Relaxed structures: In0.75Ga0.25As/AlAs0.125Sb0.875 on In0.75Ga0.25As(110)

Each layer is strained to the substrate's lattice, and an alloy is one quasirandom cell.

Bulk AlAs0.125Sb0.875, strained in its (110) plane (16 Al, 2 As and 14 Sb atoms), relaxed in r2SCAN+rVV10:
32
Lattice="8.4527 0 0 0 11.954 0 0 0 8.7525" pbc="T T T"
Al 4.212 0.048 1.1
Sb 2.096 4.42 1.108
Sb 6.356 4.435 1.119
Al 0.008 5.992 1.093
Al 4.218 5.965 1.106
Sb 2.091 10.475 1.112
Sb 6.363 10.476 1.112
Al 0.018 0.135 1.208
As 0.028 1.517 3.303
Sb 4.211 1.518 3.3
Al 6.45 2.918 3.292
Sb 0.016 7.422 3.305
Sb 4.209 7.419 3.304
Al 2.113 8.983 3.283
Al 6.338 8.957 3.297
Al 2.016 3.004 3.382
Al 0.001 0.112 5.362
As 2.092 4.433 5.445
Al 4.228 0.021 5.466
Sb 6.352 4.446 5.45
Al 0.104 5.898 5.469
Al 4.114 5.873 5.454
Sb 2.09 10.474 5.454
Sb 6.365 10.471 5.454
Al 2.1 3.091 7.546
Sb 0.021 1.491 7.645
Sb 4.201 1.51 7.642
Sb 0.016 7.423 7.634
Sb 4.209 7.425 7.635
Al 6.355 8.983 7.644
Al 6.346 3.007 7.655
Al 2.097 9.009 7.659

A superlattice of the two layers (32 Al, 36 As, 8 Ga, 24 In and 28 Sb atoms), relaxed in r2SCAN:
128
Lattice="8.4527 0 0 0 11.954 0 0 0 34.4207" pbc="T T T"
As 2.116 4.366 0.945
As 6.33 4.36 1.038
As 6.331 10.329 0.979
In 0.002 11.879 1.027
In 0 5.889 1.138
In 4.221 5.903 1.07
As 2.115 10.329 1.061
In 4.218 11.889 1.117
As 8.451 1.415 3.192
In 2.13 2.928 3.159
In 6.314 8.868 3.178
In 6.314 2.933 3.251
As 4.226 7.294 3.29
As 8.445 7.341 3.326
In 2.131 8.854 3.251
As 4.216 1.336 3.351
As 2.111 4.563 5.249
As 6.339 4.605 5.314
Ga 0.02 5.944 5.342
Ga 4.205 5.933 5.333
As 6.24 10.457 5.268
In 0.019 11.847 5.323
As 2.209 10.371 5.406
Ga 4.206 11.846 5.353
As 4.226 1.347 7.334
In 2.131 2.933 7.325
As 0.099 7.413 7.331
As 4.133 7.383 7.34
In 6.327 8.857 7.344
As 8.451 1.43 7.425
In 6.319 2.937 7.352
Ga 2.135 8.854 7.364
As 2.115 10.236 9.43
As 2.123 4.355 9.523
As 6.332 4.39 9.524
In 0.02 5.912 9.529
In 4.209 5.909 9.537
As 6.343 10.316 9.526
In 4.208 11.837 9.539
In 0.023 11.842 9.552
As 0.008 1.394 11.724
In 2.13 2.924 11.714
In 6.32 2.926 11.707
In 2.129 8.857 11.681
In 6.323 8.853 11.7
As 4.213 1.318 11.777
As 0.003 7.326 11.764
As 4.223 7.298 11.772
As 2.115 4.566 13.779
As 6.341 4.597 13.765
Ga 0.02 5.935 13.792
Ga 4.211 5.934 13.821
As 2.213 10.371 13.835
As 6.239 10.453 13.769
Ga 4.209 11.843 13.801
In 0.018 11.837 13.875
As 4.232 1.353 15.784
In 2.132 2.935 15.845
In 6.323 2.947 15.806
As 0.095 7.428 15.776
As 4.139 7.383 15.848
Ga 2.133 8.864 15.789
In 6.329 8.887 15.861
As 8.449 1.435 15.987
Al 4.205 0.094 17.891
Al 0.031 6.122 17.863
Al 4.201 6.081 17.942
Sb 2.095 10.476 17.929
Al 0.036 0.189 18.095
Sb 2.097 4.533 18.128
Sb 6.359 4.582 18.051
Sb 6.366 10.565 18.113
Sb 4.204 1.586 20.113
Sb 0.022 7.495 20.141
As 0.037 1.591 20.189
Al 6.451 3 20.184
Sb 4.205 7.504 20.175
Al 2.113 9.073 20.166
Al 2.019 3.084 20.347
Al 6.342 9.024 20.256
Al -0.001 0.198 22.25
Al 4.231 0.113 22.313
Al 0.101 5.975 22.324
Al 4.118 5.952 22.327
Sb 2.091 10.564 22.34
As 2.094 4.518 22.384
Sb 6.35 4.515 22.352
Sb 6.366 10.559 22.387
Sb 0.021 1.574 24.531
Sb 4.202 1.587 24.511
Al 2.102 3.171 24.469
Sb 0.016 7.502 24.5
Sb 4.21 7.509 24.508
Al 2.097 9.092 24.548
Al 6.346 3.088 24.566
Al 6.355 9.063 24.564
Al 4.211 0.125 26.727
Al 0.009 6.079 26.724
Al 4.217 6.053 26.732
Al 0.018 0.21 26.832
Sb 2.098 4.509 26.77
Sb 6.355 4.523 26.779
Sb 2.09 10.547 26.768
Sb 6.362 10.554 26.779
As 0.027 1.605 28.905
Sb 4.211 1.593 28.933
Sb 0.015 7.506 28.943
Sb 4.208 7.503 28.93
Al 6.445 3.003 28.957
Al 2.019 3.084 29.035
Al 6.336 9.04 28.966
Al 2.113 9.07 28.961
Al 0 0.199 30.943
Al 4.227 0.101 31.105
As 2.089 4.508 31.1
Sb 6.352 4.516 31.137
Al 4.113 5.941 31.063
Al 0.103 5.978 31.107
Sb 2.083 10.555 31.148
Sb 6.369 10.555 31.124
Sb 0.017 1.593 33.191
Al 2.105 3.182 33.22
Sb 4.204 7.519 33.208
Sb 4.203 1.598 33.279
Sb 0.018 7.502 33.276
Al 6.349 9.048 33.313
Al 6.343 3.098 33.378
Al 2.101 9.087 33.378
